Relaxed structures from a DFT study of Ge on Zr's site in ZrO2 (P21/c)

They can include metastable forms and reference structures, such as a clean host or a free molecule. Learned potentials proposed many of the starting structures, and made any amorphous part.

A periodic cell (GeO96Zr47, charge +1, net moment 1 μB), relaxed in r2SCAN:
144
Lattice="-4.2817 -10.4501 -5.2588 4.2817 -10.4501 5.2588 -11.1779 5.2251 5.2588" pbc="T T T"
Zr -3.348 -10.235 -3.762
O -4.934 -9.128 -2.822
O -4.469 -11.804 -2.515
O -4.477 -6.577 -2.521
O -2.599 -14.827 -1.799
O -7.774 -9.552 -1.83
O -2.617 -9.574 -1.839
O -2.63 -4.359 -1.799
Zr -6.046 -10.675 -1.542
Zr -6.051 -5.449 -1.529
Zr -3.8 -13.3 -1.106
Zr -3.8 -8.063 -1.12
Zr -8.976 -8.037 -1.123
O -2.095 -17.396 -0.789
O -7.246 -12.163 -0.807
O -2.08 -12.198 -0.815
O -2.08 -6.966 -0.812
O -12.433 -6.91 -0.785
O -7.251 -6.949 -0.806
O -5.388 -14.411 -0.116
O -0.23 -14.441 -0.11
O -10.542 -9.155 -0.132
O -5.385 -9.177 -0.147
O -0.251 -9.192 -0.116
O -5.4 -3.958 -0.117
O -10.574 -3.943 -0.118
O -0.227 -3.949 -0.107
O -4.908 -11.722 0.113
O -10.089 -6.476 0.111
O -4.908 -6.496 0.108
O -3.066 -13.945 0.821
O -8.213 -8.722 0.801
O -3.064 -8.721 0.802
O -8.238 -3.487 0.816
O -3.064 -3.496 0.814
O -13.379 -3.436 0.785
Zr -1.316 -18.064 1.083
Zr -1.337 -12.855 1.109
Zr -6.479 -12.846 1.096
Zr -11.633 -7.639 1.106
Zr -6.47 -7.615 1.093
Zr -1.338 -7.616 1.107
Zr -11.614 -2.381 1.131
Zr -6.496 -2.392 1.105
Zr -1.339 -2.402 1.113
Zr -4.256 -15.458 1.534
Zr 0.921 -15.459 1.54
Zr -9.349 -10.212 1.499
Zr -4.248 -10.235 1.519
Zr 0.872 -10.229 1.53
Zr -9.404 -5.014 1.523
Zr -4.251 -5.004 1.521
Zr 0.924 -5.01 1.544
Zr -4.251 0.225 1.526
O -2.529 -16.573 1.82
O -7.674 -11.342 1.827
O -2.523 -11.332 1.82
O -12.816 -6.094 1.809
O -7.681 -6.113 1.81
O -2.526 -6.113 1.827
O -7.679 -0.867 1.814
O -2.534 -0.893 1.82
O -5.853 -14.331 2.519
O -0.671 -14.336 2.516
O -10.952 -9.194 2.505
O -5.838 -9.119 2.503
O -0.687 -9.107 2.517
O -10.985 -3.891 2.513
O -5.827 -3.883 2.502
O -0.653 -3.894 2.515
O -5.825 1.36 2.507
O -5.348 -11.799 2.748
O -0.196 -11.795 2.747
O -10.512 -6.613 2.746
O -5.349 -6.576 2.737
O -5.405 -16.988 2.769
O -0.185 -6.574 2.756
O -10.488 -1.345 2.753
O -5.357 -1.335 2.756
O -10.516 -12.216 2.904
O -3.505 -14.8 3.441
O -8.661 -9.606 3.45
O -3.499 -9.565 3.442
O 1.631 -9.588 3.449
O -8.663 -4.365 3.446
O -3.487 -4.332 3.427
O -8.645 0.898 3.442
O -8.887 -14.637 3.451
Zr -12.041 -10.734 3.748
Zr -6.937 -10.689 3.732
Zr -1.777 -10.671 3.739
Zr -12.078 -5.46 3.736
Zr -6.931 -5.456 3.723
Zr -1.769 -5.448 3.735
Zr -12.073 -0.214 3.747
Zr -6.926 -0.211 3.735
Zr -6.988 -15.852 3.759
Zr -4.69 -13.289 4.148
Zr -4.676 -2.83 4.141
Zr 0.46 -13.286 4.159
Zr -9.839 -8.076 4.167
Zr -4.691 -8.06 4.151
Zr 0.461 -8.069 4.166
Zr -9.851 -2.84 4.15
Zr -9.848 2.392 4.155
Ge -9.728 -13.203 4.366
O -2.972 -12.184 4.449
O 2.189 -12.2 4.443
O -8.109 -6.983 4.437
O -8.118 -1.734 4.43
O -8.174 -12.199 4.466
O -2.979 -6.934 4.475
O -11.269 -14.298 4.958
O -6.263 -9.183 5.138
O -6.254 -3.944 5.107
O -1.114 -9.171 5.153
O -10.846 -11.748 5.377
O -5.821 -11.719 5.37
O -0.64 -11.719 5.379
O -10.933 -6.506 5.381
O -5.791 -6.484 5.372
O -0.64 -6.501 5.397
O -10.929 -1.266 5.387
O -5.797 -1.249 5.413
O -10.967 3.988 5.389
O 1.262 -8.751 6.05
O -3.92 -3.503 6.042
O -9.086 -8.696 6.095
O -3.947 -8.697 6.081
O -9.123 -3.476 6.06
O -9.082 1.738 6.083
Zr -7.389 -2.402 6.327
Zr -7.339 -7.627 6.362
Zr -2.228 -7.598 6.379
Zr -5.121 -10.225 6.786
Zr -5.125 -4.978 6.76
O -8.527 -11.317 7.089
O -8.53 -6.074 7.061
O -3.444 -6.069 7.135
O -8.472 -0.859 7.081
O -6.952 -4.096 7.542
O -6.697 -9.12 7.773
O -6.232 -6.595 8.016
Zr -7.802 -5.451 9.015

A periodic cell (GeO96Zr47), relaxed in r2SCAN:
144
Lattice="-4.2817 -10.4501 -5.2588 4.2817 -10.4501 5.2588 -11.1779 5.2251 5.2588" pbc="T T T"
Zr -3.346 -10.219 -3.778
O -4.935 -9.128 -2.824
O -4.469 -11.8 -2.524
O -4.48 -6.578 -2.508
O -2.596 -14.821 -1.806
O -2.613 -9.561 -1.848
O -7.769 -9.543 -1.833
O -2.615 -4.341 -1.809
Zr -6.046 -10.676 -1.544
Zr -6.047 -5.445 -1.527
Zr -3.803 -13.302 -1.115
Zr -3.799 -8.062 -1.117
Zr -8.984 -8.04 -1.118
O -2.1 -17.391 -0.782
O -7.246 -12.155 -0.801
O -2.092 -12.188 -0.817
O -2.087 -6.955 -0.8
O -12.429 -6.918 -0.784
O -7.256 -6.943 -0.804
O -5.389 -14.41 -0.119
O -0.238 -14.431 -0.113
O -10.547 -9.167 -0.126
O -5.384 -9.175 -0.149
O -0.258 -9.194 -0.121
O -5.387 -3.95 -0.126
O -10.561 -3.938 -0.116
O -0.221 -3.945 -0.111
O -4.909 -11.721 0.112
O -10.09 -6.479 0.115
O -4.913 -6.494 0.112
O -3.066 -13.949 0.813
O -8.215 -8.735 0.796
O -3.061 -8.726 0.8
O -8.225 -3.495 0.81
O -3.049 -3.499 0.807
O -13.366 -3.431 0.777
Zr -1.311 -18.06 1.084
Zr -1.342 -12.854 1.108
Zr -6.487 -12.848 1.097
Zr -11.633 -7.634 1.106
Zr -6.481 -7.617 1.092
Zr -1.332 -7.623 1.109
Zr -11.612 -2.378 1.135
Zr -6.493 -2.389 1.104
Zr -1.332 -2.381 1.097
Zr -4.256 -15.459 1.535
Zr 0.919 -15.458 1.537
Zr -9.367 -10.232 1.512
Zr -4.252 -10.234 1.519
Zr 0.89 -10.249 1.533
Zr -9.406 -5.011 1.521
Zr -4.245 -5 1.514
Zr 0.941 -5.016 1.549
Zr -4.255 0.233 1.531
O -2.528 -16.572 1.824
O -7.672 -11.342 1.831
O -2.534 -11.336 1.823
O -12.818 -6.09 1.805
O -7.686 -6.119 1.812
O -2.527 -6.122 1.831
O -7.685 -0.876 1.825
O -2.545 -0.899 1.834
O -5.842 -14.327 2.518
O -0.665 -14.336 2.51
O -10.957 -9.18 2.508
O -5.837 -9.115 2.5
O -0.686 -9.113 2.52
O -10.982 -3.89 2.512
O -5.818 -3.884 2.484
O -0.649 -3.894 2.509
O -5.828 1.365 2.512
O -10.514 -6.604 2.746
O -5.35 -6.574 2.738
O -5.395 -16.984 2.769
O -5.348 -11.795 2.751
O -0.218 -11.795 2.755
O -0.186 -6.577 2.759
O -10.486 -1.343 2.76
O -5.361 -1.331 2.763
O -10.477 -12.114 2.916
O -3.495 -14.789 3.436
O -8.645 -9.583 3.431
O -3.5 -9.556 3.44
O 1.652 -9.565 3.43
O -8.658 -4.36 3.437
O -3.479 -4.328 3.418
O -8.648 0.892 3.446
O -8.811 -14.63 3.469
Zr -6.937 -10.681 3.733
Zr -1.78 -10.666 3.741
Zr -12.08 -5.457 3.735
Zr -6.927 -5.453 3.722
Zr -1.767 -5.447 3.732
Zr -12.069 -0.215 3.749
Zr -7.006 -15.84 3.752
Zr -12.029 -10.74 3.752
Zr -6.938 -0.232 3.756
Zr -4.689 -13.287 4.149
Zr -4.673 -2.83 4.138
Zr 0.484 -13.269 4.157
Zr -9.844 -8.08 4.162
Zr -4.694 -8.053 4.156
Zr 0.463 -8.072 4.165
Zr -9.84 -2.842 4.163
Zr -9.849 2.392 4.152
Ge -9.712 -13.207 4.332
O -8.126 -6.964 4.444
O -8.173 -12.178 4.477
O -2.977 -12.174 4.456
O 2.193 -12.167 4.46
O -2.983 -6.926 4.481
O -8.114 -1.747 4.451
O -11.251 -14.278 4.967
O -6.257 -9.183 5.133
O -6.238 -3.934 5.07
O -1.113 -9.169 5.154
O -10.865 -11.734 5.397
O -5.816 -11.716 5.375
O -0.641 -11.713 5.386
O -10.946 -6.514 5.377
O -5.808 -6.48 5.37
O -0.641 -6.499 5.397
O -10.93 -1.269 5.392
O -5.795 -1.266 5.425
O -10.954 4.006 5.37
O 1.266 -8.757 6.044
O -3.923 -3.498 6.043
O -9.071 -8.751 6.051
O -3.944 -8.699 6.082
O -9.127 -3.496 6.061
O -9.078 1.734 6.081
Zr -7.367 -7.618 6.364
Zr -2.235 -7.582 6.39
Zr -7.358 -2.469 6.385
Zr -5.121 -10.221 6.788
Zr -5.172 -4.959 6.772
O -8.535 -11.333 7.108
O -8.62 -6.186 7.096
O -3.448 -6.071 7.143
O -8.473 -0.89 7.097
O -6.887 -4.111 7.529
O -6.7 -9.124 7.77
O -6.225 -6.607 8.001
Zr -7.763 -5.407 8.952

A periodic cell (GeO96Zr47, charge -2), relaxed in r2SCAN:
144
Lattice="-4.2817 -10.4501 -5.2588 4.2817 -10.4501 5.2588 -11.1779 5.2251 5.2588" pbc="T T T"
Zr -3.414 -10.216 -3.735
O -4.968 -9.09 -2.673
O -4.483 -11.792 -2.513
O -4.476 -6.569 -2.485
O -2.631 -14.792 -1.813
O -7.797 -9.595 -1.788
O -2.633 -9.566 -1.812
O -2.63 -4.349 -1.802
Zr -6.052 -10.667 -1.516
Zr -6.054 -5.452 -1.532
Zr -3.818 -13.29 -1.105
Zr -8.971 -8.063 -1.087
Zr -3.831 -8.057 -1.091
O -2.12 -17.425 -0.814
O -7.222 -12.207 -0.824
O -2.105 -12.171 -0.81
O -12.373 -6.998 -0.826
O -7.238 -6.97 -0.812
O -2.096 -6.964 -0.819
O -5.393 -14.407 -0.116
O -0.248 -14.34 -0.139
O -10.547 -9.204 -0.113
O -5.406 -9.187 -0.085
O -0.262 -9.175 -0.122
O -10.518 -3.977 -0.102
O -5.378 -3.953 -0.129
O -0.249 -3.964 -0.12
O -0.429 -19.765 0.05
O -4.913 -11.717 0.121
O -10.06 -6.507 0.127
O -4.921 -6.493 0.126
O 0.09 -16.806 0.192
O -3.067 -13.934 0.818
O -8.232 -8.681 0.838
O -3.076 -8.707 0.829
O -13.325 -3.533 0.829
O -8.204 -3.486 0.819
O -3.065 -3.473 0.822
Zr -1.312 -18.079 1.082
Zr -6.497 -12.846 1.108
Zr -1.331 -12.842 1.091
Zr -11.65 -7.611 1.109
Zr -6.501 -7.622 1.111
Zr -1.339 -7.621 1.102
Zr -11.618 -2.393 1.123
Zr -6.478 -2.393 1.09
Zr -1.327 -2.377 1.092
Zr -4.243 -15.462 1.535
Zr 0.88 -15.442 1.515
Zr -9.438 -10.26 1.527
Zr -4.258 -10.233 1.535
Zr 0.907 -10.233 1.531
Zr -9.4 -5.008 1.53
Zr -4.249 -5.002 1.516
Zr 0.896 -5.012 1.535
Zr -4.249 0.229 1.525
O -2.54 -16.554 1.836
O -7.663 -11.307 1.798
O -2.526 -11.316 1.808
O -12.839 -6.118 1.823
O -7.664 -6.084 1.811
O -2.526 -6.094 1.802
O -7.663 -0.876 1.811
O -2.522 -0.864 1.819
O -5.822 -14.331 2.517
O -0.68 -14.329 2.506
O -10.984 -9.05 2.518
O -5.829 -9.1 2.527
O -0.688 -9.11 2.509
O -10.966 -3.881 2.524
O -5.82 -3.881 2.49
O -0.688 -3.876 2.516
O -5.831 1.342 2.518
O -10.613 -11.649 2.569
O -5.338 -17.028 2.75
O -5.34 -11.792 2.748
O -0.206 -11.801 2.74
O -10.491 -6.54 2.749
O -5.34 -1.351 2.722
O -5.345 -6.568 2.752
O -0.227 -6.576 2.753
O -10.501 -1.343 2.756
O -8.631 -14.86 3.436
O -3.504 -4.363 3.44
O -8.641 -4.341 3.444
O -8.65 0.86 3.446
O -3.501 -14.797 3.455
O -8.673 -9.615 3.468
O -3.511 -9.582 3.455
O 1.629 -9.588 3.455
Zr -6.924 -15.907 3.727
Zr -12.067 -10.705 3.727
Zr -6.92 -10.666 3.734
Zr -1.772 -10.67 3.727
Zr -12.088 -5.441 3.727
Zr -6.916 -5.441 3.735
Zr -1.777 -5.444 3.734
Zr -12.086 -0.223 3.73
Zr -6.916 -0.232 3.729
Zr -9.846 -8.054 4.144
Zr -4.683 -2.829 4.139
Ge -9.547 -13.328 4.236
Zr -4.694 -13.281 4.163
Zr 0.487 -13.268 4.152
Zr -4.694 -8.055 4.165
Zr 0.46 -8.061 4.16
Zr -9.84 -2.835 4.17
Zr -9.844 2.386 4.157
O -7.932 -12.275 4.433
O -2.948 -12.196 4.433
O 2.209 -12.177 4.449
O -8.104 -6.962 4.436
O -2.96 -6.971 4.435
O -8.117 -1.73 4.455
O -6.266 -9.185 5.148
O -1.132 -9.188 5.137
O -6.24 -3.947 5.092
O -5.754 -1.286 5.319
O -5.718 -11.713 5.404
O -0.622 -11.711 5.365
O -10.943 -6.476 5.366
O -5.791 -6.492 5.38
O -0.645 -6.486 5.378
O -10.957 -1.271 5.372
O -10.888 3.914 5.374
O -9.09 -8.716 6.063
O -3.937 -8.711 6.077
O 1.159 -8.675 6.104
O -9.115 -3.497 6.062
O -3.936 -3.483 6.072
O -9.081 1.71 6.07
Zr -7.373 -7.61 6.374
Zr -2.204 -7.616 6.367
Zr -7.348 -2.4 6.38
Zr -5.116 -10.227 6.792
Zr -5.145 -4.988 6.798
O -8.552 -11.329 7.055
O -8.594 -6.149 7.082
O -3.385 -6.115 7.062
O -8.668 -0.959 7.101
O -6.826 -4.019 7.608
O -6.704 -9.116 7.773
O -6.216 -6.593 8.005
Zr -7.754 -5.386 9.003
